Relaxed structures: Fm-3m SrSe(100) on Fm-3m PbTe(100)

5 cells of SrSe(100) on 5 of PbTe(100), with [03-1] along [01-3]; the film is strained by +4.1% and +4.1% in the plane and −1.2% along its normal. The learned potential PET-MAD placed the film on the substrate, for up to three pairs of terminations. DFT then relaxed up to 6 Å on each side of the interface, with the rest of the substrate held and the rest of the film rigid, and the same atoms of each slab alone.

The interface (35 Pb, 30 Se, 30 Sr and 35 Te atoms), relaxed in r2SCAN+rVV10:
130
Lattice="4.6017 9.2034 0 -9.2034 4.6017 0 0 0 51.84" pbc="T T F"
Te -2.306 2.303 6.799
Te -6.907 6.905 6.799
Te -2.306 6.905 6.799
Te 2.296 6.905 6.799
Te -2.306 11.506 6.799
Pb -0.006 0.011 6.949
Pb -4.607 4.613 6.949
Pb -0.006 4.613 6.949
Pb -4.607 9.214 6.949
Pb -0.006 9.214 6.949
Pb -2.298 2.302 9.921
Pb -6.9 6.903 9.921
Pb -2.298 6.903 9.921
Pb 2.304 6.903 9.921
Pb -2.298 11.505 9.921
Te -4.602 4.597 10.02
Te 0 4.597 10.02
Te -4.602 9.199 10.02
Te 0 9.199 10.02
Te -4.602 13.801 10.02
Pb 0 0 13.314
Te -2.301 2.301 13.314
Pb -4.602 4.602 13.314
Pb 0 4.602 13.314
Te -6.902 6.902 13.314
Te -2.301 6.902 13.314
Te 2.301 6.902 13.314
Pb -4.602 9.203 13.314
Pb 0 9.203 13.314
Te -2.301 11.504 13.314
Te 0 0 16.567
Pb -2.301 2.301 16.567
Te -4.602 4.602 16.567
Te 0 4.602 16.567
Pb -6.902 6.902 16.567
Pb -2.301 6.902 16.567
Pb 2.301 6.902 16.567
Te -4.602 9.203 16.567
Te 0 9.203 16.567
Pb -2.301 11.504 16.567
Pb 0 0 19.821
Te -2.301 2.301 19.821
Pb -4.602 4.602 19.821
Pb 0 4.602 19.821
Te -6.902 6.902 19.821
Te -2.301 6.902 19.821
Te 2.301 6.902 19.821
Pb -4.602 9.203 19.821
Pb 0 9.203 19.821
Te -2.301 11.504 19.821
Te -4.623 4.578 23.148
Te -0.002 4.573 23.053
Pb -2.296 11.472 23.059
Pb -2.26 2.31 23.17
Pb -2.261 6.83 23.17
Pb 2.248 6.839 23.171
Pb -6.936 6.923 23.169
Te -4.589 9.173 23.162
Te 0.001 9.194 23.154
Te -4.609 13.761 23.157
Pb -4.768 4.647 26.23
Pb -4.414 9.089 26.241
Pb -4.661 13.592 26.222
Te -2.233 2.289 26.293
Te -2.288 6.792 26.284
Te -6.912 6.933 26.302
Te 2.227 6.867 26.294
Pb 0.1 9.347 26.252
Te -2.302 11.466 26.277
Pb 0.013 4.555 26.446
Se 0.015 4.483 29.505
Sr -0.494 1.248 29.635
Sr -3.204 4.986 29.631
Se -6.349 5.334 29.642
Sr 0.529 7.696 29.633
Sr -5.96 8.562 29.636
Se 0.875 10.831 29.642
Se -2.817 8.22 29.656
Sr -2.287 11.377 29.682
Se -5.441 11.901 29.654
Se -0.441 1.283 32.681
Sr 0.019 4.474 32.698
Se -3.172 4.928 32.68
Sr -6.415 5.377 32.694
Se 0.477 7.662 32.684
Sr -2.749 8.169 32.698
Se -5.997 8.612 32.685
Sr 0.922 10.905 32.695
Se -2.281 11.376 32.743
Sr -5.489 11.839 32.697
Sr -0.442 1.25 35.785
Se 0.018 4.471 35.785
Sr -3.203 4.931 35.785
Se -6.424 5.391 35.785
Sr 0.478 7.692 35.785
Se -2.743 8.152 35.785
Sr -5.964 8.613 35.785
Se 0.938 10.914 35.785
Sr -2.283 11.374 35.785
Se -5.504 11.834 35.785
Se -0.442 1.25 38.872
Sr 0.018 4.471 38.872
Se -3.203 4.931 38.872
Sr -6.424 5.391 38.872
Se 0.478 7.692 38.872
Sr -2.743 8.152 38.872
Se -5.964 8.613 38.872
Sr 0.938 10.914 38.872
Se -2.283 11.374 38.872
Sr -5.504 11.834 38.872
Sr -0.432 1.255 41.976
Se 0.017 4.471 41.95
Sr -3.193 4.937 41.976
Se -6.425 5.392 41.95
Sr 0.489 7.698 41.976
Se -2.744 8.153 41.95
Sr -5.954 8.618 41.976
Se 0.938 10.914 41.95
Sr -2.272 11.379 41.976
Se -5.505 11.834 41.95
Sr 0.021 4.472 44.969
Sr -6.421 5.393 44.969
Sr -2.74 8.154 44.969
Sr 0.942 10.915 44.969
Sr -5.501 11.835 44.969
Se -0.441 1.25 45.054
Se -3.202 4.932 45.054
Se 0.479 7.693 45.054
Se -5.963 8.613 45.054
Se -2.282 11.374 45.054

The strained slab of Fm-3m SrSe(100) alone (30 Se and 30 Sr atoms), relaxed in r2SCAN+rVV10:
60
Lattice="4.6017 9.2034 0 -9.2034 4.6017 0 0 0 28.8" pbc="T T F"
Se 0.018 4.468 6.675
Se -6.423 5.388 6.676
Se -2.741 8.15 6.676
Se 0.941 10.91 6.676
Se -5.502 11.83 6.675
Sr -0.437 1.245 6.76
Sr -3.197 4.926 6.76
Sr 0.482 7.688 6.76
Sr -5.958 8.61 6.76
Sr -2.276 11.373 6.76
Sr 0.021 4.467 9.749
Sr -6.421 5.389 9.749
Sr -2.738 8.149 9.749
Sr 0.942 10.911 9.749
Sr -5.5 11.829 9.749
Se -0.441 1.247 9.778
Se -3.202 4.927 9.777
Se 0.479 7.689 9.777
Se -5.964 8.611 9.777
Se -2.281 11.371 9.778
Sr -0.442 1.246 12.856
Se 0.018 4.467 12.856
Sr -3.203 4.927 12.856
Se -6.425 5.387 12.856
Sr 0.478 7.688 12.856
Se -2.743 8.148 12.856
Sr -5.964 8.608 12.856
Se 0.938 10.909 12.856
Sr -2.283 11.369 12.856
Se -5.504 11.829 12.856
Se -0.442 1.246 15.944
Sr 0.018 4.467 15.944
Se -3.203 4.927 15.944
Sr -6.425 5.387 15.944
Se 0.478 7.688 15.944
Sr -2.743 8.148 15.944
Se -5.964 8.608 15.944
Sr 0.938 10.909 15.944
Se -2.283 11.369 15.944
Sr -5.504 11.829 15.944
Sr -0.432 1.251 19.047
Se 0.017 4.467 19.022
Sr -3.193 4.932 19.047
Se -6.425 5.387 19.022
Sr 0.488 7.693 19.047
Se -2.744 8.148 19.022
Sr -5.954 8.614 19.047
Se 0.937 10.909 19.022
Sr -2.273 11.375 19.047
Se -5.505 11.829 19.022
Sr 0.021 4.468 22.041
Sr -6.422 5.388 22.041
Sr -2.74 8.149 22.041
Sr 0.941 10.91 22.041
Sr -5.501 11.83 22.041
Se -0.441 1.246 22.125
Se -3.202 4.927 22.125
Se 0.479 7.688 22.125
Se -5.963 8.609 22.125
Se -2.282 11.37 22.125
